Relaxed structures: Pm-3m SrTiO3(100) on Fm-3m MnSe(100)

2 cells of SrTiO3(100) on 1 of MnSe(100), with [010] along [011]; the film is strained by −2.1% and −2.2% in the plane and +1.6% along its normal. The learned potential PET-MAD placed the film on the substrate, for up to three pairs of terminations. DFT then relaxed up to 6 Å on each side of the interface, with the rest of the substrate held and the rest of the film rigid, and the same atoms of each slab alone.

The strained slab of Pm-3m SrTiO3(100) alone (30 O, 10 Sr and 10 Ti atoms), relaxed in r2SCAN+rVV10:
50
Lattice="3.8196 0 0 0 7.63 0 0 0 32" pbc="T T F"
O 0.007 3.81 7.098
O 0.007 7.625 7.098
Sr 1.916 1.904 7.278
Sr 1.916 5.717 7.278
Ti 0.006 3.811 9.039
Ti 0.006 7.626 9.036
O 0.007 1.903 9.077
O 1.916 3.81 9.077
O 0.007 5.718 9.077
O 1.916 7.625 9.076
Sr 1.916 1.903 11.094
O 0.006 3.811 11.06
Sr 1.916 5.719 11.094
O 0.006 7.625 11.061
O 0.006 1.903 13.031
Ti 0.006 3.811 13.031
O 1.916 3.811 13.031
O 0.006 5.718 13.031
Ti 0.006 7.626 13.031
O 1.916 7.626 13.031
Sr 1.916 1.903 15.013
O 0.006 3.811 15.013
Sr 1.916 5.718 15.013
O 0.006 7.626 15.013
O 0.006 1.903 16.995
Ti 0.006 3.811 16.995
O 1.916 3.811 16.995
O 0.006 5.718 16.995
Ti 0.006 7.626 16.995
O 1.916 7.626 16.995
Sr 1.916 1.903 18.977
O 0.006 3.811 18.977
Sr 1.916 5.718 18.977
O 0.006 7.626 18.977
O 0.014 1.903 20.947
Ti 0 3.811 20.926
O 1.92 3.811 20.946
O 0.014 5.718 20.947
Ti 0 7.625 20.926
O 1.92 7.626 20.946
O 0.009 3.811 22.918
O 0.009 7.625 22.918
Sr 1.915 1.901 23.009
Sr 1.915 5.716 23.009
Ti 0.005 3.806 24.78
Ti 0.005 7.621 24.78
O 1.921 -0.001 24.881
O 0.012 1.906 24.895
O 1.921 3.814 24.881
O 0.012 5.721 24.895

The interface (18 Mn, 30 O, 18 Se, 10 Sr and 10 Ti atoms), relaxed in r2SCAN+rVV10:
86
Lattice="3.8196 0 0 0 7.63 0 0 0 56" pbc="T T F"
Se 1.908 1.881 6.838
Se 1.908 5.695 6.839
Mn 3.817 3.79 7.062
Mn 3.817 7.606 7.062
Mn 1.91 1.881 9.59
Mn 1.91 5.696 9.591
Se 0 3.786 9.699
Se 0 7.6 9.699
Se 1.91 1.88 12.406
Mn 0 3.788 12.406
Se 1.91 5.695 12.406
Mn 0 7.603 12.406
Mn 1.91 1.885 15.105
Se 0 3.792 15.105
Mn 1.91 5.7 15.105
Se 0 7.607 15.105
Se 1.91 1.889 17.804
Mn 0 3.797 17.804
Se 1.91 5.704 17.804
Mn 0 7.612 17.804
Mn 1.91 1.894 20.503
Se 0 3.801 20.503
Mn 1.91 5.709 20.503
Se 0 7.616 20.503
Se 1.91 1.898 23.203
Mn 0 3.806 23.203
Se 1.91 5.713 23.203
Mn 0 7.621 23.203
Mn 1.908 1.816 25.924
Se 3.818 3.81 25.925
Mn 1.908 5.791 25.936
Se 3.818 7.618 25.893
Mn 3.814 3.819 28.491
Se 1.903 1.93 28.722
Se 1.906 5.691 28.73
Mn 3.797 0.009 29.865
O 1.889 0 31.213
O 3.799 1.788 31.388
Ti 1.887 1.949 31.379
Ti 1.886 5.684 31.377
O 3.801 5.843 31.391
O 1.888 3.815 31.527
O 1.889 1.842 33.341
Sr 3.797 3.817 33.34
O 1.889 5.787 33.343
Sr 3.798 0 33.356
Ti 1.888 1.905 35.322
O 3.797 1.915 35.322
O 1.887 3.816 35.287
Ti 1.888 5.727 35.321
O 3.797 5.717 35.323
O 1.887 0.001 35.354
Sr 3.797 0.001 37.294
O 1.888 1.908 37.294
Sr 3.797 3.816 37.294
O 1.888 5.723 37.294
O 1.888 0.001 39.276
Ti 1.888 1.908 39.276
O 3.797 1.908 39.276
O 1.888 3.816 39.276
Ti 1.888 5.723 39.276
O 3.797 5.723 39.276
Sr 3.797 0.001 41.258
O 1.888 1.908 41.258
Sr 3.797 3.816 41.258
O 1.888 5.723 41.258
O 1.888 0.001 43.24
Ti 1.888 1.908 43.24
O 3.797 1.908 43.24
O 1.888 3.816 43.24
Ti 1.888 5.723 43.24
O 3.797 5.723 43.24
Sr 3.799 0.001 45.17
O 1.887 1.908 45.203
Sr 3.799 3.816 45.17
O 1.887 5.723 45.203
Ti 1.889 1.908 47.233
O 3.798 1.906 47.192
O 1.887 3.814 47.193
Ti 1.889 5.723 47.233
O 3.798 5.721 47.192
O 1.887 7.629 47.193
Sr 3.8 0.002 48.99
Sr 3.8 3.817 48.99
O 1.887 1.907 49.167
O 1.887 5.721 49.167

The strained slab of Pm-3m SrTiO3(100) alone (30 O, 10 Sr and 10 Ti atoms), relaxed in r2SCAN+rVV10:
50
Lattice="3.8196 0 0 0 7.63 0 0 0 32" pbc="T T F"
O 1.882 0.001 7.115
O 3.793 1.909 7.123
O 1.882 3.816 7.114
O 3.793 5.724 7.123
Ti 1.892 1.907 7.207
Ti 1.892 5.722 7.208
Sr 3.798 0 8.971
Sr 3.798 3.815 8.971
O 1.885 1.909 9.072
O 1.885 5.723 9.072
O 1.881 0.002 11.054
Ti 1.888 1.908 11.065
O 3.793 1.91 11.055
O 1.881 3.817 11.054
Ti 1.89 5.723 11.065
O 3.792 5.725 11.055
Sr 3.794 0.002 13.021
O 1.885 1.909 13.021
Sr 3.794 3.817 13.021
O 1.885 5.724 13.021
O 1.885 0.002 15.003
Ti 1.885 1.909 15.003
O 3.794 1.909 15.003
O 1.885 3.817 15.003
Ti 1.885 5.724 15.003
O 3.794 5.724 15.003
Sr 3.794 0.002 16.985
O 1.885 1.909 16.985
Sr 3.794 3.817 16.985
O 1.885 5.724 16.985
O 1.885 0.002 18.967
Ti 1.885 1.909 18.967
O 3.794 1.909 18.967
O 1.885 3.817 18.967
Ti 1.885 5.724 18.967
O 3.794 5.724 18.967
Sr 3.796 0.001 20.898
O 1.884 1.908 20.93
Sr 3.796 3.816 20.898
O 1.884 5.723 20.93
O 1.884 0 22.92
O 3.795 1.907 22.92
O 1.884 3.815 22.92
O 3.795 5.722 22.92
Ti 1.886 1.909 22.96
Ti 1.886 5.724 22.96
Sr 3.797 0.002 24.717
Sr 3.797 3.817 24.717
O 1.884 1.907 24.895
O 1.884 5.722 24.895
